Relaxed structures: I4/mmm Y2BiO2(101) on Pnma Ca2Ge(001)

4 cells of Y2BiO2(101) on 3 of Ca2Ge(001), with [010] along [100]; the film is strained by +3.8% and −1.2% in the plane and −0.5% along its normal. The learned potential PET-MAD placed the film on the substrate, for up to three pairs of terminations. DFT then relaxed up to 6 Å on each side of the interface, with the rest of the substrate held and the rest of the film rigid, and the same atoms of each slab alone.

The interface (16 Bi, 60 Ca, 30 Ge, 32 O and 32 Y atoms), relaxed in r2SCAN+rVV10:
170
Lattice="0 7.6155 0 -14.4684 0 0 0 0 50.4" pbc="T T F"
Ca -10.851 3.532 7.067
Ca -6.029 3.532 7.067
Ca -1.206 3.532 7.067
Ge -13.266 1.95 7.725
Ge -8.443 1.95 7.725
Ge -3.62 1.95 7.725
Ca -13.272 6.615 7.725
Ca -8.449 6.615 7.725
Ca -3.626 6.615 7.725
Ca -10.854 1.082 9.227
Ca -6.031 1.082 9.227
Ca -1.208 1.082 9.227
Ge -10.86 5.694 9.35
Ge -6.037 5.694 9.35
Ge -1.214 5.694 9.35
Ca -13.264 3.701 10.117
Ca -8.441 3.701 10.117
Ca -3.619 3.701 10.117
Ca -13.26 7.516 11.396
Ca -8.437 7.516 11.396
Ca -3.615 7.516 11.396
Ge -10.851 1.931 12.075
Ge -6.029 1.931 12.075
Ge -1.206 1.931 12.075
Ca -10.851 4.983 12.316
Ca -6.029 4.983 12.316
Ca -1.206 4.983 12.316
Ca -13.263 2.633 13.689
Ca -8.44 2.633 13.689
Ca -3.617 2.633 13.689
Ge -13.263 5.685 13.93
Ge -8.44 5.685 13.93
Ge -3.617 5.685 13.93
Ca -10.851 0.141 14.607
Ca -6.029 0.141 14.607
Ca -1.206 0.141 14.607
Ca -10.851 3.948 15.897
Ca -6.029 3.948 15.897
Ca -1.206 3.948 15.897
Ge -13.263 1.877 16.575
Ge -8.44 1.877 16.575
Ge -3.617 1.877 16.575
Ca -13.263 6.441 16.815
Ca -8.44 6.441 16.815
Ca -3.617 6.441 16.815
Ca -10.851 1.175 18.189
Ca -6.029 1.175 18.189
Ca -1.206 1.175 18.189
Ge -10.851 5.738 18.43
Ge -6.029 5.738 18.43
Ge -1.206 5.738 18.43
Ca -13.263 3.667 19.107
Ca -8.44 3.667 19.107
Ca -3.617 3.667 19.107
Ca -13.263 7.475 20.397
Ca -8.44 7.475 20.397
Ca -3.617 7.475 20.397
Ge -10.851 1.931 21.074
Ge -6.029 1.931 21.074
Ge -1.206 1.931 21.074
Ca -10.851 4.983 21.315
Ca -6.029 4.983 21.315
Ca -1.206 4.983 21.315
Ca -13.263 2.633 22.688
Ca -8.44 2.633 22.688
Ca -3.617 2.633 22.688
Ge -13.263 5.685 22.929
Ge -8.44 5.685 22.929
Ge -3.617 5.685 22.929
Ca -6.093 0.13 23.594
Ca -10.827 0.104 23.668
Ca -1.161 0.128 23.686
Ca -10.898 3.724 24.876
Ca -6.008 3.84 24.882
Ca -1.229 3.957 24.914
Ge -8.382 1.681 25.526
Ge -13.328 1.847 25.553
Ge -3.634 1.931 25.616
Ca -8.482 6.374 25.848
Ca -3.665 6.51 25.799
Ca -13.18 6.538 25.858
Ge -10.807 5.394 27.268
Ge -1.193 5.796 27.262
Ca -5.957 1.163 27.361
Ca -1.302 1.189 27.382
Ge -6.135 5.424 27.41
Ca -8.751 3.441 27.785
Ca -13.196 3.758 27.821
Ca -10.814 0.459 28.153
Ca -3.486 4.119 28.209
Bi -6.157 3.442 29.84
Bi -13.381 1.313 30.036
O -2.453 1.431 30.017
O -9.637 3.218 30.049
Bi -6.091 6.996 29.998
O -9.814 7.416 30.113
O -2.652 4.92 30.187
Y -8.915 5.414 30.229
Y -1.672 6.907 30.227
Bi -13.398 5.342 30.475
Y -8.516 1.464 30.817
Y -1.383 3.209 30.794
Y -4.045 1.32 31.732
Y -11.204 3.337 31.745
Y -4.127 5.109 31.844
Y -11.265 7.204 31.859
O -10.144 5.271 32.036
O -2.98 7.028 32.039
O -10.155 1.459 32.227
O -3.005 3.2 32.207
Bi -14.178 1.36 33.127
Bi -6.889 3.232 33.069
Bi -6.96 7.09 33.173
Bi -14.26 5.149 33.336
O -3.627 1.327 33.965
O -10.836 3.339 33.968
O -3.617 5.165 34.002
O -10.819 7.111 34.013
Y -9.727 5.215 34.301
Y -2.531 7.062 34.28
Y -9.714 1.429 34.392
Y -2.526 3.237 34.362
Y -5.239 1.37 35.536
Y -12.473 3.274 35.536
Y -5.239 5.178 35.536
Y -12.473 7.081 35.536
O -11.371 1.384 35.856
O -4.137 3.288 35.856
O -11.371 5.192 35.856
O -4.137 7.095 35.856
Bi -0.807 1.385 36.779
Bi -8.041 3.289 36.779
Bi -0.807 5.193 36.779
Bi -8.041 7.097 36.779
O -4.711 1.393 37.695
O -11.945 3.297 37.695
O -4.711 5.201 37.695
O -11.945 7.105 37.695
Y -10.845 1.405 38.015
Y -3.611 3.309 38.015
Y -10.845 5.213 38.015
Y -3.611 7.117 38.015
Y -6.426 1.395 39.094
Y -13.66 3.299 39.094
Y -6.426 5.203 39.094
Y -13.66 7.107 39.094
O -12.586 1.394 39.516
O -5.352 3.298 39.516
O -12.586 5.202 39.516
O -5.352 7.106 39.516
Bi -2.177 1.393 40.814
Bi -9.411 3.297 40.814
Bi -2.177 5.2 40.814
Bi -9.411 7.104 40.814
O -5.97 1.394 41.34
O -13.204 3.298 41.34
O -5.97 5.202 41.34
O -13.204 7.106 41.34
Y -12.147 1.393 41.647
Y -4.913 3.297 41.647
Y -12.147 5.201 41.647
Y -4.913 7.105 41.647
Y -7.499 1.397 42.795
Y -0.265 3.301 42.795
Y -7.499 5.205 42.795
Y -0.265 7.109 42.795
O -13.777 1.396 43.263
O -6.542 3.3 43.263
O -13.777 5.203 43.263
O -6.542 7.107 43.263

The strained slab of I4/mmm Y2BiO2(101) alone (16 Bi, 32 O and 32 Y atoms), relaxed in r2SCAN+rVV10:
80
Lattice="0 7.6155 0 -14.4684 0 0 0 0 26.88" pbc="T T F"
Bi -13.464 1.351 6.903
Bi -6.23 3.256 6.903
Bi -13.464 5.161 6.903
Bi -6.23 7.064 6.903
O -2.653 1.352 6.965
O -9.887 3.256 6.965
O -2.653 5.16 6.965
O -9.887 7.064 6.965
Y -8.907 1.352 7.275
Y -1.673 3.256 7.274
Y -8.907 5.16 7.275
Y -1.674 7.064 7.275
Y -4.153 1.352 8.575
Y -11.387 3.256 8.574
Y -4.153 5.159 8.575
Y -11.387 7.064 8.575
O -10.294 1.352 8.934
O -3.058 3.256 8.934
O -10.294 5.16 8.933
O -3.061 7.064 8.933
Bi -14.271 1.345 9.822
Bi -7.037 3.255 9.822
Bi -14.271 5.163 9.822
Bi -7.037 7.061 9.822
O -3.67 1.352 10.778
O -10.905 3.256 10.778
O -3.67 5.16 10.779
O -10.903 7.064 10.779
Y -9.808 1.352 11.073
Y -2.574 3.256 11.073
Y -9.808 5.159 11.073
Y -2.574 7.063 11.073
Y -5.302 1.341 12.294
Y -12.537 3.245 12.294
Y -5.302 5.149 12.294
Y -12.537 7.053 12.294
O -11.434 1.355 12.614
O -4.2 3.259 12.614
O -11.434 5.163 12.614
O -4.2 7.067 12.614
Bi -0.87 1.357 13.537
Bi -8.104 3.261 13.537
Bi -0.87 5.165 13.537
Bi -8.104 7.069 13.537
O -4.774 1.365 14.453
O -12.008 3.268 14.453
O -4.774 5.172 14.453
O -12.008 7.076 14.453
Y -10.908 1.377 14.773
Y -3.674 3.281 14.773
Y -10.908 5.185 14.773
Y -3.674 7.089 14.773
Y -6.489 1.367 15.852
Y -13.723 3.271 15.852
Y -6.489 5.175 15.852
Y -13.723 7.079 15.852
O -12.649 1.366 16.274
O -5.415 3.27 16.274
O -12.649 5.174 16.274
O -5.415 7.078 16.274
Bi -2.24 1.364 17.572
Bi -9.474 3.268 17.572
Bi -2.24 5.172 17.572
Bi -9.474 7.076 17.572
O -6.033 1.366 18.098
O -13.267 3.269 18.098
O -6.033 5.173 18.098
O -13.267 7.077 18.098
Y -12.21 1.365 18.405
Y -4.976 3.269 18.405
Y -12.21 5.173 18.405
Y -4.976 7.077 18.405
Y -7.562 1.369 19.553
Y -0.328 3.273 19.553
Y -7.562 5.176 19.553
Y -0.328 7.08 19.553
O -13.84 1.367 20.021
O -6.605 3.271 20.021
O -13.84 5.175 20.021
O -6.605 7.079 20.021

The interface (16 Bi, 60 Ca, 30 Ge, 32 O and 32 Y atoms), relaxed in r2SCAN+rVV10:
170
Lattice="0 7.6155 0 -14.4684 0 0 0 0 50.4" pbc="T T F"
Ca -10.851 3.532 7.003
Ca -6.029 3.532 7.003
Ca -1.206 3.532 7.003
Ge -13.266 1.95 7.662
Ge -8.443 1.95 7.662
Ge -3.62 1.95 7.662
Ca -13.272 6.615 7.661
Ca -8.449 6.615 7.661
Ca -3.626 6.615 7.661
Ca -10.854 1.082 9.164
Ca -6.031 1.082 9.164
Ca -1.208 1.082 9.164
Ge -10.86 5.694 9.287
Ge -6.037 5.694 9.287
Ge -1.214 5.694 9.287
Ca -13.264 3.701 10.053
Ca -8.441 3.701 10.053
Ca -3.619 3.701 10.053
Ca -13.26 7.516 11.332
Ca -8.437 7.516 11.332
Ca -3.615 7.516 11.332
Ge -10.851 1.931 12.012
Ge -6.029 1.931 12.012
Ge -1.206 1.931 12.012
Ca -10.851 4.983 12.253
Ca -6.029 4.983 12.253
Ca -1.206 4.983 12.253
Ca -13.263 2.633 13.626
Ca -8.44 2.633 13.626
Ca -3.617 2.633 13.626
Ge -13.263 5.685 13.867
Ge -8.44 5.685 13.867
Ge -3.617 5.685 13.867
Ca -10.851 0.141 14.544
Ca -6.029 0.141 14.544
Ca -1.206 0.141 14.544
Ca -10.851 3.948 15.834
Ca -6.029 3.948 15.834
Ca -1.206 3.948 15.834
Ge -13.263 1.877 16.511
Ge -8.44 1.877 16.511
Ge -3.617 1.877 16.511
Ca -13.263 6.441 16.752
Ca -8.44 6.441 16.752
Ca -3.617 6.441 16.752
Ca -10.851 1.175 18.125
Ca -6.029 1.175 18.125
Ca -1.206 1.175 18.125
Ge -10.851 5.738 18.366
Ge -6.029 5.738 18.366
Ge -1.206 5.738 18.366
Ca -13.263 3.667 19.043
Ca -8.44 3.667 19.043
Ca -3.617 3.667 19.043
Ca -13.263 7.475 20.333
Ca -8.44 7.475 20.333
Ca -3.617 7.475 20.333
Ge -10.851 1.931 21.01
Ge -6.029 1.931 21.01
Ge -1.206 1.931 21.01
Ca -10.851 4.983 21.251
Ca -6.029 4.983 21.251
Ca -1.206 4.983 21.251
Ca -13.263 2.633 22.624
Ca -8.44 2.633 22.624
Ca -3.617 2.633 22.624
Ge -13.263 5.685 22.865
Ge -8.44 5.685 22.865
Ge -3.617 5.685 22.865
Ca -10.899 0.102 23.571
Ca -1.207 0.184 23.567
Ca -5.944 0.074 23.738
Ca -5.957 3.834 24.711
Ca -1.344 3.95 24.7
Ca -10.874 3.82 24.902
Ge -13.207 1.57 25.276
Ge -8.613 1.804 25.526
Ge -3.458 1.861 25.462
Ca -13.373 6.19 25.85
Ca -8.434 6.525 25.758
Ca -3.498 6.593 25.993
Ge -6.012 5.578 26.978
Ca -11.125 0.99 27.203
Ca -0.838 1.725 27.242
Ge -10.693 5.551 27.37
Ge -1.291 5.235 27.511
Ca -8.085 3.725 27.647
Ca -4.077 3.619 27.811
Ca -6.154 0.155 28.715
Ca -12.994 5.259 29.177
O -0.885 1.651 29.507
O -8.234 3.7 29.988
Y -9.205 5.747 30.004
Y -1.518 3.611 30.145
Y -1.598 7.306 30.054
O -7.942 7.604 30.104
Y -9.228 1.786 30.242
O -0.339 5.513 30.468
Bi -4.311 1.892 30.931
Bi -11.646 7.553 31.329
Bi -4.473 5.606 31.614
Bi -11.674 3.648 31.726
O -8.307 5.638 32.042
O -8.257 1.816 32.123
O -0.921 7.549 32.135
O -0.873 3.545 32.209
Y -7.244 3.756 32.201
Y -7.197 7.507 32.339
Y -14.268 5.567 32.547
Y -14.221 1.714 32.684
Y -9.853 1.803 33.728
Y -2.582 3.664 33.69
Y -9.843 5.601 33.688
Y -2.583 7.475 33.682
O -1.506 1.755 34.028
O -8.686 3.712 33.958
O -1.487 5.574 33.979
O -8.715 7.505 33.972
Bi -5.395 5.623 34.788
Bi -12.751 3.688 35.241
Bi -12.76 7.494 35.245
Bi -5.559 1.782 35.283
O -9.323 1.784 35.837
O -2.089 3.687 35.837
O -9.323 5.591 35.837
O -2.089 7.495 35.837
Y -0.989 1.771 36.157
Y -8.223 3.675 36.157
Y -0.989 5.579 36.157
Y -8.223 7.483 36.157
Y -10.958 1.807 37.364
Y -3.723 3.71 37.364
Y -10.958 5.614 37.364
Y -3.723 7.518 37.364
O -2.621 1.792 37.683
O -9.856 3.696 37.683
O -2.621 5.6 37.683
O -9.856 7.504 37.683
Bi -6.526 1.791 38.606
Bi -13.76 3.695 38.606
Bi -6.526 5.599 38.606
Bi -13.76 7.503 38.606
O -10.439 1.795 39.561
O -3.205 3.699 39.561
O -10.439 5.603 39.561
O -3.205 7.506 39.561
Y -2.041 1.796 39.775
Y -9.275 3.7 39.775
Y -2.041 5.604 39.775
Y -9.275 7.507 39.775
Y -11.844 1.795 41.304
Y -4.609 3.699 41.304
Y -11.844 5.602 41.304
Y -4.609 7.506 41.304
O -3.529 1.795 41.449
O -10.763 3.699 41.449
O -3.529 5.603 41.449
O -10.763 7.507 41.449
Bi -7.35 1.794 42.038
Bi -0.116 3.698 42.038
Bi -7.35 5.602 42.038
Bi -0.116 7.506 42.038
Y -2.63 1.796 43.35
Y -9.864 3.7 43.35
Y -2.63 5.604 43.35
Y -9.864 7.508 43.35
O -10.867 1.796 43.422
O -3.633 3.7 43.422
O -10.867 5.604 43.422
O -3.633 7.508 43.422

The strained slab of I4/mmm Y2BiO2(101) alone (16 Bi, 32 O and 32 Y atoms), relaxed in r2SCAN+rVV10:
80
Lattice="0 7.6155 0 -14.4684 0 0 0 0 26.88" pbc="T T F"
O -1.243 1.683 6.785
O -8.477 3.587 6.785
O -1.242 5.49 6.785
O -8.478 7.394 6.784
Y -9.484 1.683 6.867
Y -2.249 3.587 6.867
Y -9.484 5.491 6.867
Y -2.249 7.395 6.867
Bi -4.721 1.681 8.196
Bi -11.956 3.585 8.195
Bi -4.721 5.489 8.195
Bi -11.956 7.393 8.197
O -8.557 1.683 8.76
O -1.323 3.586 8.76
O -8.557 5.49 8.76
O -1.323 7.394 8.76
Y -0.246 1.683 8.878
Y -7.48 3.587 8.877
Y -0.246 5.49 8.878
Y -7.48 7.394 8.877
Y -10.059 1.683 10.431
Y -2.825 3.587 10.431
Y -10.059 5.491 10.431
Y -2.825 7.395 10.431
O -1.653 1.683 10.638
O -8.887 3.587 10.637
O -1.653 5.491 10.638
O -8.887 7.395 10.637
Bi -5.676 1.689 11.889
Bi -12.91 3.592 11.89
Bi -5.676 5.496 11.89
Bi -12.91 7.4 11.889
O -9.447 1.687 12.511
O -2.213 3.591 12.511
O -9.447 5.495 12.511
O -2.213 7.399 12.511
Y -1.113 1.674 12.831
Y -8.347 3.578 12.831
Y -1.113 5.482 12.831
Y -8.347 7.386 12.831
Y -11.081 1.71 14.038
Y -3.847 3.614 14.038
Y -11.081 5.518 14.038
Y -3.847 7.421 14.038
O -2.745 1.696 14.357
O -9.979 3.6 14.357
O -2.745 5.504 14.357
O -9.979 7.407 14.357
Bi -6.649 1.694 15.281
Bi -13.883 3.598 15.281
Bi -6.649 5.502 15.281
Bi -13.883 7.406 15.281
O -10.563 1.698 16.235
O -3.328 3.602 16.235
O -10.563 5.506 16.235
O -3.328 7.41 16.235
Y -2.164 1.699 16.449
Y -9.399 3.603 16.449
Y -2.164 5.507 16.449
Y -9.399 7.411 16.449
Y -11.967 1.698 17.978
Y -4.733 3.602 17.978
Y -11.967 5.506 17.978
Y -4.733 7.41 17.978
O -3.652 1.699 18.123
O -10.887 3.603 18.123
O -3.652 5.506 18.123
O -10.887 7.41 18.123
Bi -7.474 1.698 18.713
Bi -0.24 3.602 18.713
Bi -7.474 5.506 18.713
Bi -0.24 7.409 18.713
Y -2.754 1.7 20.024
Y -9.988 3.603 20.024
Y -2.754 5.507 20.024
Y -9.988 7.411 20.024
O -10.991 1.699 20.096
O -3.757 3.603 20.096
O -10.991 5.507 20.096
O -3.757 7.411 20.096

The interface (16 Bi, 60 Ca, 30 Ge, 32 O and 32 Y atoms), relaxed in r2SCAN+rVV10:
170
Lattice="0 7.6155 0 -14.4684 0 0 0 0 50.4" pbc="T T F"
Ca -10.851 3.532 7.257
Ca -6.029 3.532 7.257
Ca -1.206 3.532 7.257
Ge -13.266 1.95 7.916
Ge -8.443 1.95 7.916
Ge -3.62 1.95 7.916
Ca -13.272 6.615 7.915
Ca -8.449 6.615 7.915
Ca -3.626 6.615 7.915
Ca -10.854 1.082 9.418
Ca -6.031 1.082 9.418
Ca -1.208 1.082 9.418
Ge -10.86 5.694 9.54
Ge -6.037 5.694 9.54
Ge -1.214 5.694 9.54
Ca -13.264 3.701 10.307
Ca -8.441 3.701 10.307
Ca -3.619 3.701 10.307
Ca -13.26 7.516 11.586
Ca -8.437 7.516 11.586
Ca -3.615 7.516 11.586
Ge -10.851 1.931 12.265
Ge -6.029 1.931 12.265
Ge -1.206 1.931 12.265
Ca -10.851 4.983 12.506
Ca -6.029 4.983 12.506
Ca -1.206 4.983 12.506
Ca -13.263 2.633 13.879
Ca -8.44 2.633 13.879
Ca -3.617 2.633 13.879
Ge -13.263 5.685 14.12
Ge -8.44 5.685 14.12
Ge -3.617 5.685 14.12
Ca -10.851 0.141 14.798
Ca -6.029 0.141 14.798
Ca -1.206 0.141 14.798
Ca -10.851 3.948 16.088
Ca -6.029 3.948 16.088
Ca -1.206 3.948 16.088
Ge -13.263 1.877 16.765
Ge -8.44 1.877 16.765
Ge -3.617 1.877 16.765
Ca -13.263 6.441 17.006
Ca -8.44 6.441 17.006
Ca -3.617 6.441 17.006
Ca -10.851 1.175 18.379
Ca -6.029 1.175 18.379
Ca -1.206 1.175 18.379
Ge -10.851 5.738 18.62
Ge -6.029 5.738 18.62
Ge -1.206 5.738 18.62
Ca -13.263 3.667 19.297
Ca -8.44 3.667 19.297
Ca -3.617 3.667 19.297
Ca -13.263 7.475 20.587
Ca -8.44 7.475 20.587
Ca -3.617 7.475 20.587
Ge -10.851 1.931 21.264
Ge -6.029 1.931 21.264
Ge -1.206 1.931 21.264
Ca -10.851 4.983 21.505
Ca -6.029 4.983 21.505
Ca -1.206 4.983 21.505
Ca -13.263 2.633 22.878
Ca -8.44 2.633 22.878
Ca -3.617 2.633 22.878
Ge -13.263 5.685 23.119
Ge -8.44 5.685 23.119
Ge -3.617 5.685 23.119
Ca -10.886 0.148 23.763
Ca -6.012 0.127 23.821
Ca -1.157 0.111 23.816
Ca -1.326 3.805 25.065
Ca -10.836 3.861 25.099
Ca -5.988 3.99 25.069
Ge -13.248 1.678 25.704
Ge -8.555 1.906 25.754
Ge -3.672 1.957 25.848
Ca -13.253 6.384 25.963
Ca -8.508 6.509 25.967
Ca -3.544 6.639 26.014
Ge -5.981 5.775 27.434
Ca -10.814 0.978 27.5
Ca -6.256 1.253 27.462
Ge -1.175 5.508 27.481
Ge -11.006 5.553 27.734
Ca -13.433 3.651 27.777
Ca -0.93 0.703 27.911
Ca -3.57 4.012 28.096
Ca -8.448 4.101 28.199
O -7.068 1.532 29.686
O -14.364 0.049 29.888
O -14.043 3.487 29.945
O -7.551 5.071 30.053
Y -13.346 5.704 30.179
Y -6.362 6.981 30.24
Y -6.211 3.346 30.587
Y -13.14 1.688 30.731
Y -1.414 3.584 31.488
Y -1.539 7.38 31.543
Y -8.948 1.469 31.621
Y -9.031 5.274 31.641
O -0.418 5.5 31.745
O -7.883 7.208 31.784
O -0.456 1.661 31.925
O -7.855 3.322 31.938
Bi -4.24 5.366 32.173
Bi -4.252 1.466 32.255
Bi -11.593 7.231 32.574
Bi -11.597 3.529 32.737
O -8.395 1.495 33.708
O -1.146 3.545 33.656
O -8.357 5.337 33.709
O -1.145 7.308 33.679
Y -0.047 5.429 34.049
Y -0.06 1.621 34.116
Y -7.324 3.415 34.12
Y -7.32 7.227 34.06
Y -10.104 1.577 35.191
Y -2.869 3.481 35.191
Y -10.104 5.384 35.191
Y -2.869 7.288 35.191
O -1.768 1.563 35.51
O -9.002 3.467 35.51
O -1.768 5.37 35.51
O -9.002 7.274 35.51
Bi -5.672 1.561 36.434
Bi -12.906 3.465 36.434
Bi -5.672 5.369 36.434
Bi -12.906 7.273 36.434
O -9.575 1.554 37.349
O -2.341 3.458 37.349
O -9.575 5.361 37.349
O -2.341 7.265 37.349
Y -1.241 1.541 37.669
Y -8.475 3.445 37.669
Y -1.241 5.349 37.669
Y -8.475 7.253 37.669
Y -11.211 1.55 38.855
Y -3.977 3.453 38.855
Y -11.211 5.357 38.855
Y -3.977 7.261 38.855
O -2.885 1.551 39.197
O -10.119 3.455 39.197
O -2.885 5.359 39.197
O -10.119 7.263 39.197
Bi -6.75 1.548 40.106
Bi -13.985 3.452 40.106
Bi -6.75 5.355 40.106
Bi -13.985 7.259 40.106
O -10.757 1.552 41.033
O -3.522 3.456 41.033
O -10.757 5.359 41.033
O -3.522 7.263 41.033
Y -2.443 1.553 41.404
Y -9.678 3.457 41.404
Y -2.443 5.361 41.404
Y -9.678 7.265 41.404
Y -12.178 1.55 42.669
Y -4.944 3.454 42.669
Y -12.178 5.358 42.669
Y -4.944 7.262 42.669
O -3.958 1.551 42.991
O -11.192 3.455 42.991
O -3.958 5.359 42.991
O -11.192 7.263 42.991
Bi -7.619 1.557 43.122
Bi -0.385 3.461 43.122
Bi -7.619 5.365 43.122
Bi -0.385 7.269 43.122

The strained slab of I4/mmm Y2BiO2(101) alone (16 Bi, 32 O and 32 Y atoms), relaxed in r2SCAN+rVV10:
80
Lattice="0 7.6155 0 -14.4684 0 0 0 0 26.88" pbc="T T F"
O -7.193 1.553 6.892
O -14.427 3.456 6.892
O -7.193 5.36 6.892
O -14.427 7.264 6.892
Y -13.461 1.553 7.381
Y -6.227 3.457 7.381
Y -13.461 5.36 7.381
Y -6.227 7.264 7.381
Y -8.842 1.553 8.492
Y -1.607 3.457 8.492
Y -8.842 5.36 8.492
Y -1.607 7.264 8.492
O -0.542 1.553 8.813
O -7.776 3.457 8.813
O -0.542 5.361 8.813
O -7.776 7.264 8.813
Bi -4.293 1.553 9.25
Bi -11.527 3.458 9.251
Bi -4.293 5.36 9.251
Bi -11.527 7.264 9.252
O -8.387 1.553 10.62
O -1.153 3.457 10.62
O -8.387 5.361 10.62
O -1.153 7.265 10.62
Y -0.084 1.553 11.03
Y -7.318 3.457 11.03
Y -0.084 5.361 11.03
Y -7.318 7.265 11.03
Y -10.132 1.564 12.101
Y -2.897 3.468 12.101
Y -10.132 5.372 12.101
Y -2.897 7.276 12.101
O -1.795 1.55 12.421
O -9.03 3.454 12.421
O -1.795 5.358 12.421
O -9.03 7.262 12.421
Bi -5.699 1.549 13.344
Bi -12.934 3.453 13.344
Bi -5.699 5.357 13.344
Bi -12.934 7.26 13.344
O -9.603 1.541 14.26
O -2.369 3.445 14.26
O -9.603 5.349 14.26
O -2.369 7.253 14.26
Y -1.269 1.529 14.58
Y -8.503 3.433 14.58
Y -1.269 5.337 14.58
Y -8.503 7.241 14.58
Y -11.239 1.537 15.765
Y -4.005 3.441 15.765
Y -11.239 5.345 15.765
Y -4.005 7.249 15.765
O -2.913 1.539 16.108
O -10.147 3.443 16.108
O -2.913 5.347 16.108
O -10.147 7.25 16.108
Bi -6.778 1.535 17.016
Bi -14.012 3.439 17.016
Bi -6.778 5.343 17.016
Bi -14.012 7.247 17.016
O -10.784 1.539 17.944
O -3.55 3.443 17.944
O -10.784 5.347 17.944
O -3.55 7.251 17.944
Y -2.471 1.541 18.314
Y -9.706 3.445 18.314
Y -2.471 5.349 18.314
Y -9.706 7.253 18.314
Y -12.206 1.538 19.579
Y -4.971 3.442 19.579
Y -12.206 5.346 19.579
Y -4.971 7.25 19.579
O -3.986 1.539 19.901
O -11.22 3.443 19.901
O -3.986 5.347 19.901
O -11.22 7.251 19.901
Bi -7.647 1.545 20.033
Bi -0.413 3.449 20.033
Bi -7.647 5.353 20.033
Bi -0.413 7.256 20.033
